Relaxed structures: Sc(0001) on C-ended Ti3AlC(111) (antiperovskite structure)

The metal film is strained to fit the substrate, and the learned potential PET-MAD placed it. DFT then relaxed the substrate's upper half and the film's two nearest planes, with the rest of the film rigid.

The substrate's slab alone (16 Al, 16 C and 48 Ti atoms), relaxed in r2SCAN+rVV10:
80
Lattice="5.8837 10.1908 0 -11.7673 0 0 0 0 28.8963" pbc="T T F"
Al -8.826 1.698 5.5
Al -2.943 1.698 5.5
Al -5.885 6.793 5.5
Al -0.001 6.793 5.5
Ti -5.885 1.68 5.652
Ti -0.001 1.68 5.652
Ti -7.371 4.254 5.651
Ti -4.399 4.254 5.651
Ti -1.488 4.254 5.651
Ti 1.485 4.254 5.651
Ti -2.943 6.775 5.652
Ti 2.941 6.775 5.652
Ti -4.429 9.35 5.651
Ti -1.457 9.35 5.651
Ti 1.454 9.35 5.651
Ti 4.427 9.35 5.651
C -5.884 3.397 6.771
C -0.001 3.397 6.771
C -2.942 8.492 6.771
C 2.941 8.492 6.771
Al -5.884 -0.001 7.977
Al 0 -0.001 7.977
Ti -7.352 2.549 7.993
Ti -4.415 2.549 7.992
Ti -1.468 2.549 7.993
Ti 1.469 2.549 7.992
Ti -5.883 5.093 7.992
Al -2.942 5.095 7.977
Ti 0 5.093 7.992
Al 2.942 5.095 7.977
Ti -4.41 7.644 7.993
Ti -1.473 7.644 7.992
Ti 1.474 7.644 7.993
Ti 4.411 7.644 7.992
Ti -2.941 10.188 7.992
Ti 2.942 10.188 7.992
C -8.825 1.698 9.193
C -2.942 1.698 9.193
C -5.884 6.794 9.193
C 0 6.794 9.193
Ti -10.308 0.842 10.381
Ti -7.343 0.842 10.381
Ti -4.425 0.842 10.381
Ti -1.459 0.842 10.381
Ti -8.825 3.41 10.381
Al -5.884 3.397 10.403
Ti -2.942 3.41 10.381
Al 0 3.397 10.403
Ti -7.367 5.938 10.381
Ti -4.401 5.938 10.381
Ti -1.483 5.938 10.381
Ti 1.483 5.938 10.381
Ti -5.884 8.506 10.381
Al -2.942 8.492 10.403
Ti 0 8.506 10.381
Al 2.942 8.492 10.403
C -5.884 0 11.637
C 0 0 11.637
C -2.942 5.095 11.637
C 2.942 5.095 11.637
Al -8.826 1.698 12.724
Al -2.942 1.698 12.724
Al -5.884 6.794 12.724
Al 0 6.794 12.724
Ti -5.884 1.705 12.862
Ti 0 1.705 12.862
Ti -7.349 4.242 12.861
Ti -4.42 4.242 12.861
Ti -1.465 4.242 12.861
Ti 1.464 4.242 12.861
Ti -2.942 6.801 12.862
Ti 2.942 6.801 12.862
Ti -4.407 9.337 12.861
Ti -1.478 9.337 12.861
Ti 1.477 9.337 12.861
Ti 4.406 9.337 12.861
C -5.884 3.397 13.809
C -0.001 3.397 13.809
C -2.942 8.492 13.809
C 2.941 8.492 13.809

The strained film alone (52 Sc atoms), relaxed in r2SCAN+rVV10:
52
Lattice="5.8837 10.1908 0 -11.7673 0 0 0 0 28.8963" pbc="T T F"
Sc -10.908 0.174 16.052
Sc -7.74 0.958 16.052
Sc -4.571 1.742 16.052
Sc -1.403 2.526 16.052
Sc 1.765 3.31 16.052
Sc -6.834 4.094 16.052
Sc -3.666 4.878 16.052
Sc -0.498 5.662 16.052
Sc 2.67 6.446 16.052
Sc -5.929 7.23 16.052
Sc -2.761 8.014 16.052
Sc 0.407 8.797 16.052
Sc 3.575 9.581 16.052
Sc -5.924 0.445 18.622
Sc -2.756 1.229 18.622
Sc 0.412 2.013 18.622
Sc -8.187 2.797 18.622
Sc -5.019 3.581 18.622
Sc -1.851 4.365 18.622
Sc 1.317 5.149 18.622
Sc -7.282 5.933 18.622
Sc -4.114 6.716 18.622
Sc -0.946 7.5 18.622
Sc 2.223 8.284 18.622
Sc -6.377 9.068 18.622
Sc -3.209 9.852 18.622
Sc -10.905 0.18 21.247
Sc -7.736 0.964 21.247
Sc -4.568 1.748 21.247
Sc -1.4 2.532 21.247
Sc 1.768 3.316 21.247
Sc -6.831 4.099 21.247
Sc -3.663 4.883 21.247
Sc -0.495 5.667 21.247
Sc 2.673 6.451 21.247
Sc -5.926 7.235 21.247
Sc -2.758 8.019 21.247
Sc 0.41 8.803 21.247
Sc 3.578 9.587 21.247
Sc -5.926 0.441 23.839
Sc -2.758 1.225 23.839
Sc 0.41 2.009 23.839
Sc -8.189 2.793 23.839
Sc -5.021 3.577 23.839
Sc -1.853 4.361 23.839
Sc 1.315 5.145 23.839
Sc -7.284 5.929 23.839
Sc -4.116 6.713 23.839
Sc -0.948 7.497 23.839
Sc 2.221 8.28 23.839
Sc -6.379 9.064 23.839
Sc -3.211 9.848 23.839
